Relaxed structures: amorphous Ge25Sb20Se55

A learned potential made each cell by melting and quenching, and DFT then relaxed it at 0 K.

A cell of the glass, with its volume free (Ge25Sb20Se55), relaxed in r2SCAN+rVV10:
100
Lattice="14.2365 0 0 0 14.2365 0 0 0 14.2365" pbc="T T T"
Se 6.667 9.072 0.109
Sb 5.758 1.219 0.216
Se 4.276 6.411 0.323
Ge 8.625 10.429 0.374
Sb 11.589 2.62 0.493
Se 8.301 5.638 0.666
Se 0.999 9.261 0.857
Se 3.407 2.124 0.994
Sb 3.222 10.588 1.123
Se 10.377 9.123 1.346
Sb 14.158 5.964 1.384
Se 11.766 0.115 1.534
Se 7.706 12.257 1.452
Se 0.134 3.398 1.843
Se 1.68 12.709 1.784
Ge 9.225 7.225 2.236
Ge 3.085 0.289 2.486
Ge 4.591 6.89 2.718
Se 9.52 2.859 2.781
Se 11.216 6.31 3.2
Se 12.711 11.51 3.238
Sb 6.785 1.53 3.296
Se 4.046 9.408 3.273
Se 5.074 13.657 3.287
Ge 9.86 0.317 3.387
Se 5.698 3.864 3.45
Ge 13.328 13.944 3.515
Se 2.386 5.982 3.62
Se 7.764 7.809 3.979
Sb 9.337 11.377 4.104
Se 2.006 1.402 4.301
Ge 10.519 4.319 4.311
Se 14.23 8.478 4.735
Ge 13.977 10.806 5.092
Ge 3.976 4.057 5.206
Se 7.014 11.855 5.158
Se 11.514 0.387 5.304
Se 12.545 3.664 5.299
Se 2.028 11.595 5.332
Sb 2.479 7.914 5.364
Sb 9.697 8.833 5.519
Se 7.75 0.877 5.76
Se 8.791 4.855 5.894
Ge 2.174 13.914 5.965
Ge 10.731 12.456 6.094
Se 5.202 5.979 6.255
Ge 4.799 2.204 6.919
Sb 1.213 3.756 6.933
Se 12.578 11.194 6.988
Ge 8.373 2.723 7.106
Se 4.262 13.965 7.082
Se 0.276 0.367 7.171
Ge 10.519 6.239 7.372
Se 8.07 9.182 7.503
Ge 7.487 11.543 7.46
Ge 11.708 3.981 7.596
Se 1.586 6.316 7.592
Se 9.472 12.76 8.093
Se 10.319 2.142 8.32
Se 6.518 2.939 8.568
Se 3.07 3.004 8.55
Sb 4.059 5.883 8.55
Se 4.439 8.53 8.73
Se 13.654 3.452 8.867
Se 8.702 5.977 9.013
Sb 2.281 11.174 8.959
Se 0.441 9.319 9.108
Ge 5.499 11.783 9.087
Ge 0.721 13.391 9.208
Se 12.305 7.177 9.718
Sb 12.315 9.929 10.049
Se 12.712 13.099 10.102
Sb 5.518 0.031 10.34
Ge 9.024 10.016 10.489
Se 1.903 0.699 10.553
Se 8.114 0.138 10.669
Sb 10.37 5.91 10.912
Se 6.59 10.515 11.036
Sb 4.801 8.508 11.267
Ge 13.982 5.287 11.527
Se 6.321 6.318 11.477
Sb 8.409 2.525 11.8
Sb 2.761 11.168 11.82
Se 1.54 7.193 11.865
Se 9.63 8.09 12.219
Se 12.788 1.928 12.43
Se 1.844 3.945 12.584
Se 12.713 9.871 12.626
Se 6.021 3.068 12.66
Ge 0.823 9.453 12.695
Se 9.603 11.52 12.662
Sb 12.92 13.507 12.651
Sb 1.741 13.688 12.82
Sb 5.104 13.033 12.932
Ge 7.614 7.202 13.233
Ge 7.87 13.322 13.239
Se 12.557 5.677 13.585
Se 9.328 1.266 13.888
Ge 0.85 2.142 14.012
Ge 2.041 5.968 13.95

A cell of the glass, with its volume free (Ge25Sb20Se55), relaxed in r2SCAN+rVV10:
100
Lattice="14.2142 0 0 0 14.2142 0 0 0 14.2142" pbc="T T T"
Ge 1.66 1.299 0.129
Sb 6.738 2.672 0.108
Se 9.825 7.181 0.075
Ge 13.913 10.228 0.193
Se 2.563 13.346 0.208
Se 6.12 5.322 0.403
Ge 9.877 14.146 0.641
Se 5.482 10.701 0.833
Se 0.378 5.31 0.889
Sb 3.129 5.35 0.863
Se 12.797 12.307 0.854
Ge 12.919 2.878 1.448
Sb 7.2 8.616 1.63
Se 12.469 8.853 1.718
Se 4.649 2.247 1.782
Se 9.241 3.802 1.764
Se 7.847 0.21 1.86
Se 1.767 9.639 1.895
Ge 4.39 13.746 1.929
Ge 10.675 5.905 2.076
Se 11.495 0.704 2.301
Se 0.95 1.968 2.339
Se 4.966 7.675 2.623
Ge 11.699 11.074 2.848
Se 8.275 10.445 3.21
Sb 0.642 13.446 3.17
Ge 10.209 2.483 3.499
Se 8.846 6.915 3.541
Sb 3.946 9.863 3.536
Se 12.297 3.779 3.804
Sb 0.116 8.824 3.75
Se 3.098 13.38 4.071
Sb 2.075 6.197 4.177
Ge 4.311 4.524 4.567
Se 13.606 11.189 4.612
Sb 9.532 13.099 4.561
Se 6.558 1.256 4.798
Sb 10.055 8.892 4.845
Sb 6.8 11.836 5.06
Se 13.613 0.277 5.294
Se 2.588 8.527 5.375
Sb 6.99 4.963 5.75
Sb 8.96 1.48 5.817
Se 3.063 2.586 5.837
Ge 13.719 2.938 5.757
Se 6.061 9.203 5.784
Se 11.509 6.758 6.067
Se 0.823 5.48 6.301
Ge 1.503 0.158 6.689
Se 4.747 5.748 6.728
Se 10.399 11.844 6.677
Ge 8.134 8.595 6.761
Ge 13.727 7.521 6.942
Sb 5.417 0.547 7.033
Se 11.589 3.111 7.18
Ge 8.107 11.893 7.403
Se 8.169 6.4 7.664
Se 0.143 12.497 8.04
Sb 3.505 3.69 8.123
Se 4.106 10.965 8.065
Ge 10.882 5.519 8.161
Se 7.592 14.006 8.425
Se 5.83 2.607 8.527
Se 0.498 1.758 8.607
Se 8.078 9.903 8.797
Sb 1.102 10.098 8.752
Se 13.447 6.113 9.037
Sb 4.985 8.621 9.051
Se 11.031 0.196 9.256
Se 2.511 7.445 9.34
Ge 12.311 2.315 9.444
Se 12.799 10.034 9.607
Ge 0.744 13.932 9.886
Se 3.152 0.076 9.997
Ge 3.782 12.04 10.168
Ge 12.632 7.853 10.429
Se 5.197 5.598 10.577
Se 10.294 7.63 10.643
Se 1.989 10.821 11.179
Se 5.915 11.781 11.224
Ge 3.004 6.21 11.295
Se 1.52 4.33 11.457
Ge 11.172 13.769 11.508
Se 8.443 4.535 11.72
Se 10.044 11.675 11.674
Sb 4.937 9.425 11.912
Se 5.023 2.285 12.324
Se 12.007 4.337 12.318
Se 7.304 8.31 12.291
Sb 13.75 13.241 12.254
Ge 6.695 6.017 12.398
Ge 10.267 5.966 12.373
Se 13.923 7.794 12.41
Ge 14.049 5.461 12.81
Se 10.06 1.221 12.867
Se 13.98 1.515 12.931
Se 3.144 7.345 13.371
Ge 3.406 2.938 13.909
Sb 6.701 12.795 14.114
Sb 9.467 11.589 14.186

A cell of the glass, with its volume free (Ge25Sb20Se55), relaxed in r2SCAN+rVV10:
100
Lattice="14.3885 0 0 0 14.3885 0 0 0 14.3885" pbc="T T T"
Se 10.423 6.818 0.386
Se 9.986 13.642 0.424
Ge 6.617 8.261 0.749
Sb 2.842 0.604 0.928
Se 3.657 4.02 0.922
Sb 6.183 12.203 0.965
Ge 12.526 3.463 1.127
Se 7.285 4.525 1.142
Ge 2.046 11.712 1.13
Sb 1.76 5.728 1.289
Sb 9.046 1.512 1.441
Ge 8.331 6.648 1.502
Se 4.164 10.703 1.526
Se 0.81 9.714 1.622
Se 7.667 10.218 1.716
Se 13.023 1.222 1.921
Ge 5.27 5.155 2.227
Se 4.914 7.51 2.282
Sb 11.15 8.362 2.374
Se 1.562 13.464 2.635
Se 13.162 6.898 3.08
Ge 12.163 4.713 3.218
Se 6.005 0.917 3.345
Sb 10.929 1.531 3.632
Ge 9.223 12.282 3.56
Se 9.919 4.657 3.911
Sb 9.057 7.194 4.05
Se 2.338 2.038 4.306
Ge 1.68 4.423 4.319
Se 5.276 4.624 4.551
Se 11.3 13.193 4.658
Ge 4.648 2.306 4.756
Se 13.611 3.661 4.848
Se 2.798 8.194 4.791
Se 4.813 11.509 4.931
Sb 7.434 13.982 5.127
Se 9.053 10.324 5.187
Se 0.796 11.483 5.213
Se 8.828 1.73 5.846
Ge 2.834 10.408 5.781
Sb 13.571 9.581 6.045
Ge 13.573 5.9 6.317
Ge 10.607 11.694 6.424
Se 11.271 7.167 6.587
Sb 6.036 7.964 6.612
Se 2.057 4.886 6.804
Ge 2.351 7.201 6.868
Se 5.015 2.026 7.077
Sb 6.044 10.835 7.135
Ge 5.606 14.013 7.383
Se 12.371 0.542 7.457
Se 3.101 13.237 7.529
Ge 10.009 0.707 7.67
Se 1.134 1.89 7.73
Se 0.543 8.366 7.95
Se 12.339 10.869 7.931
Se 9.054 12.921 7.871
Sb 9.459 5.962 7.982
Se 12.734 4.621 8.306
Se 7.959 8.074 8.361
Sb 3.382 10.587 8.405
Se 4.096 7.66 8.452
Ge 1.977 0.158 9.116
Ge 0.081 3.289 9.331
Se 9.867 2.172 9.545
Sb 7.327 2.706 9.56
Se 6.811 0.143 9.84
Ge 12.865 0.064 9.752
Se 0.328 12.977 9.836
Ge 13.513 6.273 10.174
Se 1.228 4.941 10.529
Se 10.616 8.944 10.507
Ge 10.17 6.513 10.555
Se 3.169 1.383 10.772
Sb 13.49 9.491 10.9
Se 13.339 2.026 10.989
Ge 6.194 6.784 10.954
Se 11.106 13.435 10.994
Ge 5.051 0.126 11.449
Se 8.172 11.546 11.504
Se 11.786 5.208 11.646
Se 4.398 12.215 11.661
Se 5.136 4.743 11.826
Se 8.335 6.107 11.999
Se 1.578 10.215 11.979
Ge 12.133 11.534 12.113
Sb 7.223 3.295 12.427
Sb 9.899 10.046 12.797
Ge 6.289 11.186 12.879
Se 5.64 8.838 12.994
Se 13.081 8.308 13.224
Sb 1.669 13.004 13.231
Se 5.877 1.146 13.376
Se 2.405 7.048 13.471
Se 1.036 1.701 13.76
Sb 0.105 4.157 13.835
Ge 0.945 8.85 13.795
Sb 12.099 0.381 13.867
Se 13.35 12.399 14.102
Se 10.487 3.078 14.261

A cell of the glass, with its volume free (Ge25Sb20Se55), relaxed in r2SCAN+rVV10:
100
Lattice="14.3456 0 0 0 14.3456 0 0 0 14.3456" pbc="T T T"
Sb 7.763 0.803 0.05
Se 9.776 13.44 0.074
Se 4.886 5.765 0.199
Sb 8.621 5.696 0.251
Sb 4.495 8.348 0.266
Se 0.612 13.546 0.448
Sb 4.203 14.042 0.574
Sb 0.607 7.474 1.02
Ge 13.383 11.867 1.024
Ge 11.156 5.139 1.139
Se 11.259 8.919 1.064
Se 10.27 2.699 1.204
Se 7.712 10.127 1.272
Se 5.297 2.405 1.392
Se 1.474 3.802 1.568
Se 2.608 10.755 1.915
Ge 0.347 9.975 2.009
Se 7.323 5.322 2.481
Ge 5.526 12.605 2.578
Se 7.66 14.031 2.668
Sb 3.673 4.587 2.818
Se 12.045 12.75 2.787
Ge 1.491 1.644 2.97
Ge 6.139 1.397 3.306
Ge 8.058 8.995 3.317
Se 11.044 5.867 3.554
Ge 8.841 6.67 3.64
Se 2.352 6.838 3.603
Se 13.427 2.051 3.677
Se 4.31 0.001 4.095
Se 5.908 8.726 4.249
Se 14.137 9.806 4.328
Se 9.709 10.203 4.539
Ge 4.615 10.804 4.453
Ge 13.388 12.035 4.612
Se 2.733 3.061 4.872
Se 6.947 2.792 4.969
Se 0.919 13.449 5.113
Sb 0.527 4.533 5.262
Ge 13.756 0.974 5.757
Se 10.615 2.606 5.76
Ge 3.099 7.017 5.857
Se 8.513 6.697 6.138
Se 4.973 5.668 6.276
Se 3.131 9.405 6.266
Se 6.04 11.853 6.357
Se 11.809 12.014 6.416
Ge 11.895 4.521 6.481
Ge 9.638 8.821 6.472
Ge 6.884 1.249 6.82
Sb 4.648 14.013 6.754
Se 8.689 14.033 6.99
Se 1.293 6.198 7.147
Se 0.117 2.767 7.223
Se 11.859 8.37 7.23
Ge 6.275 7.499 7.279
Sb 12.647 14.003 7.798
Ge 4.969 9.845 7.931
Sb 10.265 1.44 8.032
Se 8.391 10.032 8.06
Se 7.299 3.081 8.338
Se 10.471 4.855 8.463
Se 0.549 10.298 8.624
Sb 1.322 12.767 8.737
Ge 11.407 6.915 9.086
Se 3.472 3.8 9.158
Se 3.84 11.744 9.363
Se 6.833 6.472 9.504
Se 3.271 7.925 9.511
Sb 10.331 10.465 9.724
Se 13.602 6.347 9.835
Ge 5.52 2.79 9.861
Se 4.925 0.501 9.966
Sb 2.449 1.532 10.082
Ge 2.373 10.034 10.211
Se 13.752 2.258 10.784
Se 10.164 8.017 10.789
Ge 5.091 7.167 10.946
Se 8.436 11.631 11.116
Ge 13.107 4.502 11.247
Se 0.935 13.104 11.266
Se 12.044 13.109 11.492
Se 8.984 1.284 11.689
Sb 13.337 9.511 11.761
Se 6.184 3.67 11.954
Ge 9.783 13.38 12.032
Se 10.907 4.455 12.146
Sb 3.96 5.038 12.197
Ge 1.293 10.812 12.321
Se 5.732 8.991 12.394
Se 2.841 1.823 12.658
Se 0.439 5.016 12.836
Sb 11.136 2.028 13.233
Se 6.132 13.412 13.333
Sb 0.441 2.461 13.388
Se 2.167 8.164 13.378
Sb 11.697 11.129 13.418
Sb 12.633 7.427 13.703
Sb 9.029 8.571 14.012
Ge 2.465 12.036 14.203

A cell of the glass, with its volume free (Ge25Sb20Se55), relaxed in r2SCAN+rVV10:
100
Lattice="14.3888 0 0 0 14.3888 0 0 0 14.3888" pbc="T T T"
Se 7.942 12.827 0.377
Se 4.606 10.648 0.51
Se 10.585 9.815 0.636
Se 4.205 0.215 0.713
Se 9.932 5.948 0.964
Ge 1.61 14.189 1.076
Se 14.023 3.445 1.227
Ge 7.78 1.451 1.342
Se 12.737 0.183 1.52
Se 2.508 6.886 1.731
Se 6.652 3.759 1.788
Ge 0.069 7.09 1.875
Ge 11.45 7.883 1.979
Se 2.936 2.901 2.093
Se 1.53 12.077 2.171
Sb 8.24 10.814 2.266
Sb 13.308 12.139 2.299
Ge 0.683 1.702 2.697
Se 9.835 1.944 2.668
Ge 4.375 1.174 3.007
Ge 13.883 4.958 3.018
Se 14.069 8.917 3.349
Se 6.374 12.535 3.387
Sb 9.595 5.293 3.507
Ge 3.291 4.855 3.628
Se 9.966 12.189 3.557
Ge 6.337 2.472 3.746
Se 9.82 7.931 3.782
Se 6.692 9.014 4.248
Ge 8.385 1.223 4.484
Se 12.032 4.856 4.516
Se 3.164 14.166 4.521
Sb 5.92 6.222 4.632
Sb 4.809 10.827 4.709
Se 1.088 4.737 4.794
Sb 1.655 8.38 5.122
Ge 8.289 13.06 5.186
Se 5.026 3.619 5.406
Se 14.024 13.924 5.738
Sb 11.522 1.623 5.935
Se 1.635 10.811 5.933
Se 9.139 2.725 6.263
Se 7.772 5.935 6.443
Se 12.175 10.53 6.441
Ge 7.861 10.18 6.46
Sb 3.642 1.107 6.745
Sb 4.466 7.737 6.656
Se 5.64 11.201 7.106
Se 6.083 0.433 7.175
Se 0.202 7.644 7.249
Ge 12.506 12.757 7.151
Se 10.447 13.918 7.151
Ge 7.055 7.988 7.497
Se 10.485 7.568 7.559
Se 3.468 5.64 7.926
Ge 0.647 14.373 7.947
Ge 0.757 10.143 8.18
Se 2.804 13.457 8.169
Sb 6.67 2.658 8.399
Sb 12.218 3.005 8.423
Ge 11.108 9.676 8.379
Sb 0.676 2.607 8.484
Ge 1.948 7.193 8.897
Se 9.081 10.854 9.052
Se 3.073 9.205 9.196
Se 13.685 12.879 9.222
Sb 11.518 6.18 9.557
Se 9.444 4.63 9.751
Se 6.886 7.664 9.868
Se 4.468 2.615 9.979
Se 11.518 1.234 10.156
Se 7.992 1.266 10.17
Se 12.507 9.668 10.286
Se 0.689 6.24 10.679
Ge 8.596 9.099 10.676
Se 0.915 1.895 10.942
Sb 4.672 5.032 11.072
Sb 10.902 8.092 11.671
Ge 13.06 1.965 11.785
Se 5.664 13.115 12.019
Sb 8.985 5.466 12.123
Sb 6.437 1.624 12.167
Ge 8.151 12.342 12.227
Se 12.674 4.25 12.324
Sb 4.288 9.826 12.392
Se 7.571 9.946 12.634
Se 6.71 4.384 12.709
Ge 1.132 7.551 12.67
Se 1.636 9.828 12.694
Se 11.561 12.812 12.802
Se 3.172 4.177 13.052
Se 0.932 13.59 13.211
Se 4.979 7.458 13.266
Se 8.774 1.438 13.444
Ge 13.116 0.075 13.51
Ge 2.93 6.405 13.816
Sb 10.549 3.725 13.89
Se 13.565 7.296 14.035
Sb 12.787 10.892 14.067
Ge 5.569 12.698 14.362

A cell of the glass, with its volume free (Ge25Sb20Se55), relaxed in r2SCAN+rVV10:
100
Lattice="14.3721 0 0 0 14.3721 0 0 0 14.3721" pbc="T T T"
Sb 11.752 11.368 0.131
Se 9.364 6.789 0.177
Sb 1.268 0.491 0.425
Ge 4.603 9.904 0.367
Se 13.407 5.135 0.57
Sb 7.583 0.493 0.861
Se 2.35 2.745 1.087
Se 14.088 11.663 1.206
Se 13.39 1.138 1.464
Sb 5.801 3.911 1.689
Se 11.856 8.572 1.698
Se 1.91 6.986 1.762
Se 8.292 9.964 1.84
Se 7.96 2.682 2.272
Sb 4.104 12.905 2.263
Ge 0.242 5.411 2.556
Sb 6.532 6.558 2.639
Se 10.66 13.325 2.632
Se 4.644 10.381 2.71
Ge 9.796 8.483 2.949
Ge 1.549 9.307 2.897
Sb 13.245 13.418 3.048
Sb 1.069 2.929 3.326
Ge 13.475 8.839 3.463
Sb 9.087 6.015 3.73
Se 5.851 13.991 3.857
Se 2.293 13.495 4.078
Se 13.31 6.468 4.337
Se 3.332 3.157 4.547
Ge 9.952 13.353 4.907
Sb 4.919 6.27 5.022
Ge 10.36 9.706 5.033
Ge 13.276 1.341 5.091
Se 2.275 8.483 5.08
Se 12.633 10.388 5.14
Se 8.637 0.881 5.335
Se 8.751 11.436 5.512
Ge 4.161 13.925 5.575
Ge 1.107 6.344 5.693
Se 11.862 3.166 6.031
Se 6.06 4.095 6.003
Ge 8.311 6.911 6.146
Se 6.278 8.165 6.176
Se 11.786 13.777 6.434
Se 4.701 11.813 6.585
Se 0.693 0.986 6.733
Ge 10.459 1.442 6.817
Sb 2.191 3.125 6.943
Se 10.152 8.255 6.906
Ge 4 1.183 7.563
Sb 7.956 4.717 7.617
Se 14.331 7.331 7.641
Se 1.118 11.187 7.853
Sb 2.016 8.677 8.258
Se 6.246 1.48 8.365
Ge 3.281 12.054 8.455
Se 11.305 5.433 8.592
Se 3.83 5.86 8.86
Sb 7.58 11.897 8.923
Se 9.673 1.557 8.979
Se 2.93 14.229 9.29
Se 10.167 11.684 9.351
Se 12.975 13.906 9.592
Se 0.513 4.136 9.785
Sb 11.801 7.708 9.752
Sb 6.326 5.715 9.872
Sb 6.929 9.282 9.915
Ge 5.845 3.007 10.213
Se 4.357 10.719 10.164
Sb 13.883 10.783 10.269
Ge 10.581 14.062 10.432
Ge 2.59 4.806 10.601
Se 9.327 8.317 10.746
Se 0.992 8.594 10.728
Ge 11.125 4.613 10.82
Se 3.642 2.691 11.061
Se 7.139 13.463 11.071
Se 8.826 4.54 11.289
Se 12.039 2.647 11.624
Ge 9.736 10.593 11.654
Ge 13.691 13.848 11.816
Ge 3.43 8.286 11.944
Sb 4.805 12.815 11.861
Se 12.219 6.39 11.974
Se 0.915 12.12 11.952
Ge 14.158 3.807 12.174
Se 0.816 1.302 12.333
Se 12.198 9.882 12.376
Ge 6.743 2.278 12.457
Se 2.55 5.908 12.783
Se 8.856 1.368 13.122
Se 11.781 13.703 13.224
Se 6.541 4.514 13.549
Ge 9.096 4.433 13.819
Sb 7.989 8.818 13.843
Se 2.482 9.764 13.753
Se 6.066 11.518 13.767
Se 5.326 1.024 13.993
Ge 0.387 7.039 14.004
Se 5.48 7.812 14.078
